Relaxed surfaces of ScErNi (Pm)

Miller indices refer to the conventional cell with roughly a = 6.5 Å, b = 4.6 Å, c = 8.1 Å, beta = 90.1°. A slab's termination, or an adsorbate's site, needn't be the most stable one. Unless it was free, the lattice is the bulk crystal's, which may come from another functional.

A (001) slab (8 Er, 8 Ni and 8 Sc atoms), relaxed in r2SCAN with the first 10 atoms held:
24
Lattice="4.5963 0 0 0 6.5279 0 0 0 30.2549" pbc="T T F"
Ni 2.298 1.641 12.433
Sc 2.298 4.195 12.436
Sc 0 2.366 13.748
Ni 0 4.908 13.833
Er 2.298 0.121 14.474
Er 2.298 3.36 15.781
Ni 0 1.786 16.485
Er 0 5.626 16.569
Er 2.298 0.996 17.998
Ni 2.298 4.798 18.008
Er 2.298 2.874 7.678
Er 0 5.567 8.308
Ni 0 1.627 8.651
Ni 2.298 4.578 9.699
Er 2.298 0.746 9.967
Sc 0 3.16 10.521
Sc 0 6.381 11.861
Sc 0 3.219 18.633
Sc 0 6.448 19.988
Sc 2.298 4.063 20.47
Ni 2.298 1.486 20.732
Ni 0 4.83 21.691
Sc 0 2.4 21.936
Er 2.298 6.229 22.638

A (010) slab (12 Er, 12 Ni and 12 Sc atoms), relaxed in r2SCAN with the first 12 atoms held:
36
Lattice="6.5279 0 0 0.0836 8.1413 0 0 0 26.7709" pbc="T T F"
Sc 2.366 0.563 12.236
Ni 4.908 0.648 12.236
Ni 1.786 3.3 12.236
Er 5.626 3.384 12.236
Sc 3.233 5.489 12.236
Sc 6.472 6.792 12.236
Er 0.121 1.289 14.535
Er 3.36 2.596 14.535
Er 0.996 4.813 14.535
Ni 4.798 4.823 14.535
Ni 1.724 7.39 14.535
Sc 4.278 7.392 14.535
Er 5.744 3.236 7.369
Sc 2.445 0.755 7.508
Sc 3.123 5.529 7.865
Sc 6.369 6.73 7.858
Ni 1.772 3.211 8.003
Ni 4.905 0.778 8.054
Ni 4.941 4.923 9.515
Ni 1.797 7.297 9.509
Er 0.252 1.344 9.879
Er 3.505 2.606 9.876
Er 0.959 4.738 9.988
Sc 4.261 7.464 9.986
Sc 2.371 0.54 16.794
Er 5.675 3.404 16.805
Sc 3.109 5.484 16.909
Sc 6.346 6.734 16.924
Ni 1.741 3.219 17.119
Ni 4.864 0.729 17.157
Ni 1.725 7.236 18.636
Ni 4.853 4.913 18.704
Er 3.471 2.547 19.031
Er 0.216 1.324 19.052
Sc 4.188 7.265 19.224
Er 0.893 4.894 19.357

A (101) slab (12 Er, 12 Ni and 12 Sc atoms), relaxed in r2SCAN with the first 14 atoms held:
36
Lattice="4.5963 0 0 0 10.3832 0 0 0 30.0108" pbc="T T F"
Sc 2.298 9.522 12.134
Ni 0 4.853 12.758
Er 2.298 3.175 13.078
Sc 0 0.972 13.481
Er 2.298 6.381 13.556
Ni 0 8.87 13.56
Ni 2.298 1.608 15.248
Sc 0 4.034 15.251
Er 2.298 9.448 15.323
Er 0 7.17 15.821
Ni 2.298 5.527 16.065
Sc 0 1.028 16.633
Sc 2.298 3.191 17.252
Ni 0 8.904 17.877
Er 2.298 3.159 8.032
Er 2.298 10.255 8.037
Ni 0 1.515 8.425
Sc 0 7.411 8.497
Ni 0 4.851 8.815
Ni 2.298 8.256 9.902
Er 2.298 5.596 10.191
Sc 0 10.242 10.256
Ni 2.298 1.413 10.35
Er 0 3.072 10.646
Sc 0 7.35 11.583
Er 2.298 7.205 18.21
Sc 0 4.956 18.614
Er 2.298 0.14 18.68
Ni 0 2.418 18.903
Sc 0 8.015 20.251
Er 2.298 3.145 20.431
Ni 2.298 5.798 20.565
Ni 2.298 9.387 20.875
Er 0 0.578 21.272
Sc 0 5.203 21.745
Sc 2.298 7.58 22.368

A (100) slab (8 Er, 8 Ni and 8 Sc atoms), relaxed in r2SCAN with the first 9 atoms held:
24
Lattice="4.5963 0 0 0 8.1417 0 0 0 27.5237" pbc="T T F"
Sc 2.298 0.706 11.967
Ni 2.298 3.269 12.513
Ni 0 7.444 12.666
Er 0 4.7 13.356
Sc 0 1.284 14.168
Er 2.298 6.785 14.401
Er 2.298 3.251 15.239
Ni 2.298 0.668 15.941
Ni 0 4.757 16.045
Sc 0 1.058 7.904
Er 2.298 6.389 7.99
Er 2.298 3.162 8.895
Ni 2.298 0.509 9.19
Ni 0 4.88 9.343
Sc 0 7.426 10.218
Sc 0 2.632 11.001
Er 2.298 5.444 11.127
Sc 0 7.361 16.509
Sc 0 2.272 17.193
Er 2.298 5.432 17.715
Ni 2.298 2.944 18.428
Sc 2.298 0.437 18.623
Ni 0 6.721 18.803
Er 0 3.99 19.718
